Relaxed structures from a DFT study of interstitial O in amorphous In-Ga oxide (In:Ga = 1:5)

They can include metastable forms and reference structures, such as a clean host or a free molecule. Learned potentials proposed many of the starting structures, and made any amorphous part.

A periodic cell (Ga60In12O109, charge -2), relaxed in HSE06:
181
Lattice="12.9607 0 0 0 12.9607 0 0 0 12.9607" pbc="T T T"
O 4.88 11.823 0.137
O 3.224 5.104 0.2
Ga 5.483 1.023 0.337
O 0.013 2.473 0.264
O 10.706 10.178 0.408
Ga 11.873 4.048 0.637
O 10.443 5.579 0.814
O 7.755 10.844 0.828
O 5.336 2.929 0.927
Ga 4.492 6.275 0.865
Ga 11.365 11.964 0.919
Ga 3.079 12.359 0.886
Ga 8.511 12.693 0.994
O 0.551 5.076 1.127
O 7.765 7.262 1.16
O 3.43 7.768 1.164
O 5.532 9.384 1.318
O 2.652 2.871 1.372
Ga 9.479 2.946 1.381
O 7.995 4.093 1.389
O 1.015 8.122 1.543
Ga 6.062 11.214 1.542
O 4.271 0.598 1.727
O 2.615 10.703 1.746
O 6.768 0.025 1.834
Ga 0.353 1.557 1.828
In 12.161 8.998 1.795
O 1.621 0.175 1.926
O 8.772 1.388 1.886
O 10.32 8.099 1.94
O 12.664 10.959 1.857
In 9.127 9.798 2.039
O 11.802 0.534 2.127
O 5.715 5.642 2.133
Ga 6.301 3.878 2.193
Ga 1.686 4.193 2.221
O 9.819 11.796 2.224
O 11.015 3.478 2.274
Ga 4.013 9.567 2.327
Ga 10.193 6.34 2.455
Ga 3.676 2.054 2.643
Ga 1.16 11.52 2.731
Ga 7.198 7.179 2.929
Ga 2.09 7.331 2.854
O 2.723 5.52 3.005
O 0.655 2.925 3.134
O 4.971 11.111 3.086
Ga 7.482 1.029 3.298
O 7.703 9.033 3.346
O 6.893 2.79 3.616
O 11.549 5.899 3.623
O 8.712 6.197 3.626
O 3.373 8.493 3.633
O 4.448 3.397 3.707
In 10.748 12.958 3.821
O 11.889 9.08 3.918
O 3.347 1.007 4.166
In 11.837 3.654 4.183
O 5.952 7.253 4.326
Ga 4.577 12.471 4.276
O 8.876 0.672 4.402
O 1.018 7.163 4.352
Ga 3.696 4.958 4.527
O 0.848 11.362 4.504
O 6.227 0.268 4.723
Ga 12.105 7.387 4.684
O 9.934 3.856 5.074
Ga 7.181 9.452 5.071
O 11.414 1.555 5.154
Ga 5.968 3.055 5.223
O 10.94 11.429 5.232
Ga 9.526 5.601 5.274
Ga 4.243 8.185 5.253
Ga 12.434 10.23 5.369
O 2.574 3.858 5.632
O 5.441 4.84 5.604
Ga 3.123 2.094 5.655
O 3.498 6.448 5.671
O 5.46 9.506 5.732
O 7.964 10.978 5.67
O 3.71 11.737 5.661
In 9.277 1.989 5.938
Ga 6.704 6.593 5.854
O 10.793 6.741 5.97
O 7.916 8.046 6.045
O 12.818 3.672 6.104
Ga 1.594 7.622 6.091
O 12.783 8.479 6.227
In 1.787 12.104 6.293
Ga 7.06 12.499 6.253
O 4.81 2.166 6.431
O 8.042 5.492 6.447
O 2.895 8.858 6.412
O 7.388 2.749 6.468
Ga 9.663 11.506 6.583
O 2.051 1.169 6.769
Ga 12.066 2.16 6.803
O 8.65 0.113 6.981
Ga 1.352 4.515 6.977
O 0.778 6.242 7.012
O 0.21 10.94 7.021
Ga 4.503 5.515 7.21
O 5.604 6.996 7.304
O 9.863 9.715 7.313
In 4.314 10.515 7.276
O 10.427 2.407 7.636
Ga 7.514 4.167 7.616
Ga 8.714 8.365 7.632
In 11.856 7.114 7.746
O 5.89 12.101 7.663
O 12.853 1.001 7.977
O 3.034 5.033 8.123
O 2.576 11.324 8.144
O 10.797 11.839 8.139
Ga 5.048 2.524 8.243
O 5.755 4.258 8.256
Ga 1.592 1.713 8.538
Ga 1.089 10.287 8.542
O 0.977 3.539 8.577
O 9.689 7.126 8.577
O 7.448 9.022 8.837
Ga 10.848 10.152 8.818
O 8.801 4.266 8.933
O 12.152 8.916 8.945
O 4.685 9.318 8.938
O 3.4 2.373 9.022
Ga 5.909 7.873 8.95
Ga 12.078 12.735 9.049
O 1.748 8.731 9.348
O 6.172 1.621 9.399
Ga 9.994 2.807 9.356
Ga 6.156 12.708 9.386
O 12.424 6.17 9.534
Ga 8.723 6.005 9.649
Ga 2.909 4.09 9.703
O 6.946 6.444 9.745
O 0.144 11.371 9.851
O 4.487 6.955 9.952
Ga 3.425 8.473 10.028
O 1.551 0.872 10.145
Ga 12.836 4.443 10.081
O 7.736 11.967 10.108
O 11.583 3.106 10.204
O 10.909 0.502 10.255
O 8.736 1.842 10.315
O 4.577 12.283 10.335
Ga 7.849 10.037 10.37
O 9.857 10.336 10.361
In 0.166 8.007 10.592
Ga 9.16 0.049 10.779
Ga 5.579 5.538 10.755
Ga 3.138 0.492 10.89
O 4.306 4.182 10.941
Ga 7.08 2.42 10.953
O 1.562 4.338 10.951
O 6.171 9.866 11.26
O 6.921 4.193 11.381
O 9.255 5.872 11.377
Ga 4.632 10.827 11.536
O 8.435 8.763 11.705
O 3.465 9.373 11.682
Ga 0.694 11.458 11.667
O 1.636 7.144 11.823
O 11.379 7.929 11.799
In 11.647 1.569 11.887
O 12.313 5.095 11.933
Ga 10.172 9.31 11.879
O 3.973 1.603 12.107
Ga 10.881 6.215 12.103
O 0.714 9.667 12.108
O 2.407 12.144 12.102
O 6.89 1.08 12.172
O 5.808 6.507 12.433
Ga 1.404 5.442 12.458
O 12.442 12.579 12.475
O 9.664 12.824 12.546
O 10.378 3.005 12.745
Ga 3.859 3.378 12.734
In 6.68 8.527 12.799
In 7.836 5.489 12.871
Ga 2.084 8.61 12.933

A periodic cell (Ga60In12O108), relaxed in r2SCAN:
180
Lattice="12.9607 0 0 0 12.9607 0 0 0 12.9607" pbc="T T T"
O 4.881 11.803 0.145
O 0.023 2.368 0.222
O 3.279 5.108 0.203
Ga 5.47 0.976 0.33
O 10.597 10.132 0.294
Ga 11.953 3.95 0.578
O 10.251 5.764 0.788
Ga 4.571 6.279 0.846
O 7.764 10.777 0.791
Ga 3.072 12.306 0.898
O 5.299 2.902 0.991
In 12.228 8.916 1.006
Ga 11.371 11.91 0.995
Ga 8.516 12.683 0.97
O 0.58 5.027 1.098
O 7.908 7.413 1.185
O 3.466 7.727 1.173
O 5.533 9.357 1.341
O 2.629 2.839 1.351
Ga 9.488 2.945 1.359
O 8.016 4.083 1.361
O 1.039 8.032 1.455
Ga 6.086 11.182 1.552
O 4.263 0.561 1.74
O 2.572 10.617 1.706
O 6.792 0.001 1.815
Ga 0.401 1.498 1.813
O 1.579 0.047 1.895
O 8.824 1.373 1.911
In 9.18 9.73 2.036
O 12.513 10.74 1.99
O 11.838 0.483 2.138
O 5.814 5.68 2.124
O 11.046 3.508 2.196
Ga 6.353 3.885 2.164
Ga 1.684 4.155 2.241
O 9.813 11.774 2.187
Ga 4.018 9.569 2.346
O 10.7 8.27 2.373
Ga 10.233 6.462 2.466
Ga 3.727 2.075 2.608
Ga 1.083 11.393 2.697
Ga 2.119 7.308 2.783
Ga 7.179 7.208 2.916
O 2.718 5.503 3.003
O 0.656 2.868 3.129
O 4.957 11.113 3.078
Ga 7.477 1.036 3.285
O 7.701 9.057 3.343
O 11.597 5.809 3.545
O 6.892 2.805 3.604
O 8.729 6.251 3.607
O 3.34 8.498 3.635
O 4.419 3.397 3.748
In 10.704 0.019 3.797
O 3.295 1.027 4.132
In 11.803 3.58 4.144
Ga 4.545 12.511 4.232
O 1.003 7.221 4.28
O 5.901 7.283 4.31
O 8.829 0.618 4.428
Ga 3.673 4.978 4.539
O 0.792 11.365 4.505
O 6.191 0.317 4.697
Ga 12.148 7.094 4.736
O 9.841 3.774 4.946
Ga 7.174 9.471 5.059
O 11.408 1.534 5.154
Ga 5.918 3.052 5.198
Ga 9.428 5.503 5.231
Ga 4.251 8.24 5.245
O 10.876 11.375 5.162
Ga 12.426 10.422 5.517
Ga 3.072 2.147 5.605
O 2.515 3.92 5.64
O 5.376 4.87 5.606
O 3.716 11.733 5.622
O 3.42 6.505 5.663
O 5.461 9.539 5.745
O 7.928 11.008 5.66
Ga 6.65 6.592 5.835
O 12.384 8.626 5.759
In 9.24 1.971 5.951
O 10.801 6.499 5.963
Ga 1.727 7.554 5.984
O 7.895 8.026 5.999
O 12.754 3.712 6.081
Ga 7.033 12.549 6.229
In 1.83 12.161 6.276
O 4.75 2.183 6.414
O 7.977 5.463 6.423
O 2.838 8.924 6.391
O 7.326 2.725 6.464
Ga 9.606 11.504 6.563
O 2.01 1.229 6.741
Ga 12.061 2.17 6.806
O 0.637 6.343 6.855
O 8.628 0.116 7.016
Ga 1.269 4.566 6.968
O 0.296 10.942 7.089
Ga 4.467 5.511 7.248
O 5.537 7.021 7.275
O 9.817 9.712 7.267
In 4.359 10.569 7.286
O 10.416 2.433 7.622
Ga 7.454 4.144 7.612
Ga 8.651 8.379 7.597
O 5.867 12.156 7.651
In 11.705 7.038 7.754
O 12.845 0.992 7.969
O 10.87 11.808 8.034
O 2.932 5.133 8.131
Ga 5.008 2.513 8.225
O 2.65 11.439 8.169
O 5.689 4.271 8.254
Ga 1.567 1.744 8.533
O 0.887 3.561 8.542
O 9.634 7.135 8.535
Ga 1.23 10.365 8.594
Ga 10.862 10.126 8.735
O 7.371 9.053 8.757
O 8.764 4.25 8.905
Ga 5.87 7.868 8.932
O 12.097 8.812 8.877
O 4.64 9.313 8.937
O 3.351 2.43 9.006
Ga 12.089 12.709 9.035
Ga 9.977 2.808 9.348
O 6.148 1.66 9.402
O 1.746 8.766 9.374
Ga 6.134 12.751 9.382
O 12.4 6.115 9.525
Ga 8.688 5.987 9.604
Ga 2.94 4.149 9.711
O 6.924 6.44 9.691
O 0.145 11.32 9.871
O 4.476 6.931 9.974
O 1.52 0.864 10.132
Ga 12.83 4.375 10.079
Ga 3.424 8.444 10.051
O 7.707 11.971 10.072
O 10.891 0.431 10.227
O 11.565 3.056 10.216
O 8.723 1.839 10.306
Ga 7.79 10.049 10.283
O 9.838 10.343 10.257
O 4.562 12.302 10.329
In 0.169 7.932 10.516
Ga 9.126 0.04 10.745
Ga 5.629 5.538 10.788
Ga 3.109 0.493 10.886
O 4.341 4.18 10.943
O 1.571 4.327 10.948
Ga 7.08 2.45 10.968
O 6.151 9.881 11.232
O 9.295 5.885 11.297
O 6.967 4.226 11.413
O 8.403 8.689 11.539
Ga 4.618 10.846 11.521
Ga 10.102 9.283 11.729
O 3.445 9.381 11.689
Ga 0.69 11.436 11.684
O 1.666 7.137 11.772
In 11.563 1.477 11.904
O 12.313 5.068 11.946
O 11.431 7.944 11.907
O 3.966 1.588 12.108
Ga 10.89 6.176 12.074
O 2.405 12.106 12.089
O 6.884 1.088 12.171
O 0.644 9.636 12.23
O 5.898 6.546 12.446
Ga 1.473 5.436 12.459
O 12.41 12.485 12.522
O 9.654 12.866 12.515
O 10.38 3.034 12.713
Ga 3.864 3.362 12.73
In 6.735 8.603 12.801
In 7.966 5.568 12.908
Ga 2.171 8.577 12.923
